Relaxed structures from a DFT study of interstitial H in amorphous In-Ga-Zn oxide (In:Ga:Zn = 1:1:2)

They can include metastable forms and reference structures, such as a clean host or a free molecule. Learned potentials proposed many of the starting structures, and made any amorphous part.

A periodic cell (Ga18HIn18O90Zn36, charge -1), relaxed in r2SCAN:
163
Lattice="12.9094 0 0 0 12.9094 0 0 0 12.9094" pbc="T T T"
Ga 9.466 0.032 0.122
O 6.135 1.453 0.126
O 6.012 6.08 0.15
O 7.448 8.909 0.084
Ga 7.433 2.727 0.178
Ga 9.23 8.384 0.225
O 4.302 3.653 0.297
O 2.781 10.411 0.299
In 11.115 5.621 0.416
Zn 3.945 11.892 0.432
O 0.395 4.834 0.451
O 9.245 6.596 0.546
O 2.642 7.208 0.488
Ga 3.578 8.806 0.61
O 0.798 0.134 0.823
O 5.881 11.664 0.762
Ga 12.032 8.886 0.928
Zn 7.607 5.866 1.147
O 3.594 0.751 1.209
O 10.882 3.651 1.288
Zn 12.296 11.865 1.27
Zn 6.353 9.855 1.378
In 0.94 6.679 1.532
O 10.298 9.104 1.548
O 7.601 3.875 1.653
O 9.124 12.108 1.668
Zn 5.253 1.434 1.948
Ga 1.94 0.85 2.024
In 3.196 4.048 2.006
O 4.772 8.882 1.978
O 0.501 8.655 2.09
Zn 7.241 12.255 2.143
O 1.587 2.649 2.183
In 12.823 3.905 2.361
O 11.961 6.124 2.376
Zn 9.434 3.914 2.544
O 6.835 1.009 2.922
O 1.727 5.291 2.917
O 6.984 6.444 2.936
Zn 6.142 4.452 2.984
O 4.47 5.482 3.021
O 7.376 10.434 2.969
In 9.535 10.449 3.014
O 11.852 11.032 2.993
O 4.556 2.837 3.097
In 5.122 7.413 3.384
O 2.028 12.883 3.621
Zn 8.523 7.15 3.726
O 11.988 1.19 3.846
O 9.516 5.472 3.801
Zn 0.081 9.465 3.768
O 9.13 2.769 4.225
O 9.414 8.689 4.329
Ga 11.516 12.353 4.276
Ga 7.528 1.837 4.364
O 12.222 4.175 4.372
Zn 2.929 5.603 4.426
In 11.514 6.214 4.413
O 9.772 11.93 4.508
O 6.568 3.473 4.728
Zn 6.43 10.265 4.653
Zn 2.941 11.527 4.662
Zn 0.891 0.942 4.75
O 1.549 10.123 4.817
O 4.9 11.49 4.899
In 11.102 2.645 5.047
Ga 4.661 2.968 4.953
O 3.445 7.327 5.028
O 6.001 8.419 4.957
O 12.785 7.894 5.106
Zn 8.323 4.44 5.257
O 3.323 4.088 5.479
Zn 1.828 8.281 5.598
O 7.281 0.595 5.699
Ga 5.503 0.038 5.845
O 12.497 12.31 5.844
O 4.512 1.527 6.002
Ga 8.996 9.057 6.099
Zn 8.751 12.281 6.076
O 1.073 1.978 6.25
O 7.799 10.506 6.151
O 10.872 6.295 6.422
Zn 0.824 10.925 6.462
In 4.825 8.026 6.606
Zn 2.038 3.525 6.726
O 2.571 11.972 6.697
O 10.554 2.034 6.883
Ga 9.094 5.937 6.885
O 8.246 7.628 6.945
O 3.041 9.231 7.004
O 10.584 9.353 7.02
Zn 11.523 0.347 7.286
In 11.977 7.814 7.329
Zn 1.782 0.701 7.509
Ga 3.886 10.926 7.545
O 5.405 12.231 7.605
O 1.036 7.23 7.741
O 9.781 12.472 7.677
O 5.754 6.59 7.852
O 5.385 9.648 7.922
Zn 6.904 10.828 7.906
O 0.315 10.195 8.185
O 3.205 4.94 8.264
Ga 9.906 2.771 8.43
Zn 10.267 10.59 8.369
O 8.152 3.357 8.546
O 1.204 3.54 8.541
O 0.032 0.638 8.579
Zn 5.196 0.944 8.652
H 8.251 4.343 8.652
Zn 1.328 5.551 8.713
Zn 7.456 7.251 8.699
O 8.938 5.83 8.812
In 1.875 8.91 8.788
O 11.232 3.952 8.886
O 3.085 0.882 8.976
Ga 4.46 6.013 8.959
O 8.381 10.73 9.102
O 5.134 2.762 9.193
Zn 12.676 2.49 9.27
O 11.594 7.022 9.402
O 3.598 7.682 9.392
O 3.286 10.787 9.388
Zn 12.847 11.751 9.373
In 3.141 3.125 9.472
Ga 10.581 5.517 9.671
In 8.986 12.788 9.674
O 6.968 0.742 9.872
Zn 6.908 2.733 9.938
O 10.994 11.498 9.898
O 9.992 1.7 9.953
In 4.906 9.338 10.006
O 6.834 8.177 10.249
Ga 2.896 12.45 10.237
O 1.224 5.748 10.701
O 4.4 5.456 10.752
O 1.364 8.661 10.847
O 6.052 10.841 10.794
Zn 12.771 7.329 10.887
O 1.187 12.087 10.916
In 7.923 9.955 10.999
O 12.585 2.404 11.307
O 2.415 2.723 11.344
In 2.852 6.961 11.317
O 10.541 4.843 11.424
O 4.094 0.041 11.543
O 6.926 3.751 11.612
O 9.8 9.274 11.626
Zn 10.995 10.829 11.66
O 8.467 12.098 11.69
In 6.292 12.689 11.711
In 10.597 2.778 11.751
Zn 1.018 3.975 11.771
O 4.444 8.43 11.891
Zn 1.323 10.327 11.949
Zn 0.188 0.65 11.985
Zn 6.255 7.604 12.028
Ga 5.372 4.671 12.109
Zn 3.769 1.87 12.423
O 11.233 12.72 12.61
O 12.166 7.394 12.74
O 9.051 1.854 12.805
O 12.481 10.347 12.83

A periodic cell (Ga18HIn18O90Zn36, charge -1), relaxed in HSE06:
163
Lattice="12.9094 0 0 0 12.9094 0 0 0 12.9094" pbc="T T T"
Ga 9.475 0.062 0.114
O 6.042 6.063 0.131
O 7.448 8.898 0.079
O 6.263 1.403 0.193
Ga 7.488 2.736 0.167
Ga 9.228 8.378 0.22
O 4.307 3.634 0.289
O 2.787 10.415 0.304
In 11.116 5.603 0.45
Zn 3.946 11.906 0.431
O 0.389 4.843 0.453
O 2.622 7.228 0.472
O 9.261 6.601 0.575
Ga 3.576 8.81 0.611
O 0.785 0.155 0.839
O 5.87 11.651 0.751
Ga 12.02 8.877 0.93
O 3.587 0.773 1.194
Zn 7.615 5.869 1.155
Zn 12.309 11.849 1.269
O 10.909 3.687 1.384
Zn 6.35 9.851 1.373
In 0.939 6.681 1.526
O 10.284 9.131 1.531
O 7.618 3.872 1.652
O 9.106 12.154 1.662
Zn 5.258 1.463 1.932
Ga 1.941 0.865 2.026
In 3.208 4.054 1.997
O 4.776 8.857 1.971
O 0.49 8.646 2.085
Zn 7.223 12.276 2.122
O 1.597 2.665 2.176
In 12.84 3.922 2.372
O 11.986 6.134 2.402
Zn 9.431 3.928 2.581
O 1.749 5.297 2.894
O 6.991 6.439 2.95
O 6.734 0.942 3.033
Zn 6.147 4.459 2.99
O 4.475 5.499 3.006
O 7.373 10.443 2.953
In 9.514 10.464 2.993
O 11.844 11.022 2.993
O 4.566 2.868 3.086
In 5.135 7.412 3.388
O 2.041 12.888 3.612
Zn 8.542 7.139 3.741
O 9.536 5.478 3.843
Zn 0.082 9.446 3.768
O 11.967 1.165 3.851
O 9.107 2.754 4.239
O 9.393 8.714 4.321
Ga 11.499 12.331 4.274
Ga 7.505 1.827 4.391
O 12.241 4.156 4.389
Zn 2.949 5.606 4.412
In 11.537 6.188 4.432
O 9.759 11.919 4.496
Zn 6.438 10.26 4.644
Zn 0.862 0.901 4.744
O 6.557 3.472 4.736
Zn 2.945 11.523 4.656
O 1.548 10.114 4.816
Ga 4.653 2.968 4.944
O 4.906 11.478 4.912
In 11.083 2.636 5.005
O 3.449 7.325 5.035
O 5.983 8.42 4.958
O 12.786 7.875 5.115
Zn 8.298 4.42 5.296
O 3.321 4.09 5.474
Zn 1.833 8.28 5.602
O 7.285 0.609 5.749
Ga 5.509 0.032 5.838
O 12.483 12.29 5.834
O 4.516 1.516 5.966
Ga 9.01 9.057 6.096
Zn 8.748 12.273 6.071
O 1.093 1.934 6.237
O 7.805 10.497 6.156
O 10.888 6.277 6.436
Zn 0.83 10.923 6.461
In 4.817 8.036 6.604
Zn 2.001 3.507 6.672
O 2.579 11.958 6.694
O 10.591 2.056 6.862
Ga 9.109 5.94 6.898
O 8.267 7.629 6.946
O 3.044 9.227 7.017
O 10.589 9.333 7.035
Zn 11.523 0.348 7.277
In 11.973 7.796 7.334
Zn 1.793 0.679 7.511
Ga 3.888 10.923 7.552
O 5.399 12.227 7.599
O 9.78 12.472 7.675
O 1.025 7.245 7.754
O 5.736 6.612 7.852
O 5.376 9.645 7.931
Zn 6.897 10.818 7.899
O 0.34 10.208 8.192
O 3.219 4.956 8.296
Ga 9.898 2.771 8.387
Zn 10.259 10.589 8.371
O 8.156 3.371 8.532
O 1.214 3.552 8.498
O 0.034 0.628 8.569
Zn 5.195 0.928 8.664
H 8.26 4.351 8.651
Zn 1.348 5.563 8.716
Zn 7.447 7.251 8.691
O 8.934 5.827 8.824
In 1.873 8.913 8.79
O 11.203 3.928 8.948
O 3.084 0.881 8.984
Ga 4.462 6.039 8.979
O 8.37 10.733 9.108
Zn 12.709 2.484 9.242
O 5.126 2.757 9.173
In 3.144 3.13 9.436
O 11.591 7.014 9.408
O 3.595 7.702 9.406
O 3.301 10.796 9.396
Zn 12.851 11.751 9.385
Ga 10.569 5.526 9.688
In 8.968 12.77 9.664
O 6.96 0.734 9.88
O 9.962 1.677 9.892
Zn 6.899 2.73 9.912
O 10.998 11.488 9.897
In 4.908 9.349 10.013
O 6.829 8.188 10.243
Ga 2.901 12.452 10.244
O 1.231 5.766 10.701
O 4.425 5.5 10.772
O 1.362 8.665 10.84
O 6.057 10.844 10.807
Zn 12.769 7.331 10.899
O 1.198 12.093 10.924
In 7.915 9.953 10.999
O 12.578 2.396 11.283
O 2.412 2.774 11.304
In 2.85 6.979 11.315
O 10.526 4.853 11.444
O 4.104 0.066 11.541
In 10.585 2.791 11.6
O 6.911 3.718 11.608
O 9.779 9.272 11.621
Zn 10.982 10.821 11.663
O 8.476 12.116 11.685
In 6.302 12.689 11.722
Zn 1.001 3.998 11.761
O 4.44 8.441 11.892
Zn 0.151 0.641 11.999
Zn 6.242 7.604 12.023
Zn 1.324 10.324 11.956
Ga 5.377 4.661 12.109
Zn 3.693 1.877 12.411
O 11.231 12.691 12.613
O 12.139 7.383 12.75
O 9.121 1.896 12.768
O 12.478 10.33 12.83

A periodic cell (Ga18In18O90Zn36), relaxed in r2SCAN:
162
Lattice="12.9094 0 0 0 12.9094 0 0 0 12.9094" pbc="T T T"
Ga 9.497 0.135 0.065
Ga 7.506 2.721 0.08
O 7.47 8.907 0.083
O 6.107 6.018 0.167
O 6.366 1.337 0.252
O 4.31 3.585 0.263
Ga 9.252 8.399 0.255
O 2.793 10.39 0.329
O 0.362 4.832 0.526
O 2.637 7.189 0.527
Zn 3.904 11.899 0.467
In 11.101 5.595 0.562
O 9.267 6.625 0.648
Ga 3.589 8.784 0.626
O 0.795 0.177 0.8
O 5.832 11.628 0.754
Ga 12.042 8.926 0.973
O 3.574 0.782 1.199
Zn 7.665 5.864 1.268
Zn 12.329 11.862 1.267
Zn 6.361 9.844 1.365
O 10.961 3.672 1.515
O 10.301 9.211 1.532
O 7.62 3.782 1.632
In 0.903 6.708 1.582
O 9.089 12.281 1.645
Zn 5.256 1.463 1.908
Ga 1.92 0.863 2.036
In 3.171 4.062 1.961
O 4.797 8.863 1.99
O 0.513 8.69 2.134
Zn 7.205 12.293 2.06
O 1.594 2.664 2.242
Zn 9.377 3.253 2.305
In 12.851 3.949 2.504
O 11.91 6.179 2.532
O 7.389 10.466 2.933
Zn 6.101 4.4 2.964
O 1.72 5.308 2.95
O 4.442 5.477 2.951
In 9.526 10.517 3.01
O 11.861 11.057 2.998
O 6.588 0.816 3.138
O 4.565 2.871 3.056
O 7.01 6.302 3.056
In 5.128 7.372 3.35
O 2.039 12.866 3.615
O 12.043 1.207 3.844
Zn 0.086 9.487 3.812
O 9.108 2.626 4.129
Zn 8.131 7.321 4.241
Ga 11.544 12.375 4.276
Ga 7.469 1.732 4.401
Zn 2.967 5.611 4.422
O 9.385 8.8 4.368
O 12.161 4.235 4.481
O 9.775 12.029 4.486
In 11.501 6.29 4.59
Zn 6.489 10.235 4.627
O 6.545 3.397 4.72
Zn 2.962 11.509 4.656
Zn 0.937 0.941 4.772
O 1.588 10.116 4.834
Ga 4.611 2.908 4.918
O 9.302 5.847 4.858
O 6.19 8.309 4.906
In 11.097 2.625 5.024
O 3.53 7.345 5.006
O 4.914 11.375 4.952
Zn 8.236 4.287 5.115
O 12.793 7.978 5.184
O 3.35 4.093 5.475
Zn 1.878 8.282 5.632
O 7.292 0.601 5.829
Ga 5.518 12.887 5.815
O 4.486 1.446 5.932
O 12.505 12.295 5.853
Zn 8.778 12.271 6.082
Ga 9.054 9.108 6.157
O 7.81 10.517 6.173
O 1.169 1.976 6.259
Zn 0.848 10.92 6.471
In 4.916 8.022 6.58
Zn 2.059 3.566 6.74
O 11.18 6.251 6.704
O 2.586 11.949 6.713
O 10.805 2.1 6.937
O 8.291 7.572 6.859
O 8.836 4.183 6.955
Ga 9.376 6.023 6.971
O 3.112 9.208 7.005
O 10.587 9.389 7.132
Zn 11.568 0.339 7.306
Zn 1.859 0.693 7.504
In 12.105 7.963 7.453
Ga 3.923 10.899 7.532
O 5.394 12.21 7.589
O 1.151 7.256 7.744
O 9.778 12.562 7.696
O 5.807 6.578 7.839
O 5.434 9.612 7.931
Zn 6.895 10.847 7.91
Ga 9.808 3.132 8.076
O 0.332 10.121 8.184
O 3.238 4.955 8.275
Zn 10.27 10.675 8.434
O 1.213 3.599 8.529
O 0.102 0.595 8.57
Zn 5.148 0.954 8.602
Zn 1.352 5.596 8.743
Zn 7.511 7.22 8.695
In 1.964 8.909 8.823
O 9.072 6.03 8.892
O 3.122 0.92 9.006
Ga 4.517 6.01 8.959
O 5.218 2.822 9.082
O 8.374 10.786 9.102
Zn 12.766 2.456 9.189
O 11.107 3.907 9.16
O 3.66 7.661 9.427
O 3.326 10.781 9.388
Zn 12.886 11.712 9.382
In 3.201 3.182 9.493
O 11.748 7.112 9.494
O 9.044 2.219 9.572
In 8.815 12.895 9.572
O 6.78 0.657 9.849
Ga 10.634 5.697 9.772
Zn 6.937 2.627 9.939
O 11.02 11.608 9.917
In 4.954 9.301 10.026
Ga 2.909 12.445 10.237
O 6.872 8.162 10.252
O 1.25 5.746 10.745
O 4.423 5.409 10.752
O 6.073 10.807 10.828
O 1.449 8.664 10.882
O 1.205 12.084 10.917
Zn 12.851 7.36 11.028
In 7.953 9.954 10.988
O 12.424 2.356 11.179
In 10.427 2.962 11.179
O 2.307 2.759 11.303
In 2.9 6.934 11.352
O 10.544 5.001 11.512
O 4.072 0.069 11.569
O 6.918 3.707 11.551
O 9.814 9.29 11.634
O 8.486 12.231 11.617
Zn 11.002 10.848 11.659
In 6.253 12.652 11.742
Zn 0.913 4.006 11.787
O 4.49 8.382 11.93
Zn 0.08 0.67 11.98
Zn 6.314 7.565 12.045
Zn 1.351 10.337 11.962
Ga 5.397 4.646 12.12
Zn 3.569 1.855 12.416
O 11.244 12.671 12.621
O 9.205 2.001 12.653
O 12.508 10.341 12.821
O 12.186 7.382 12.855
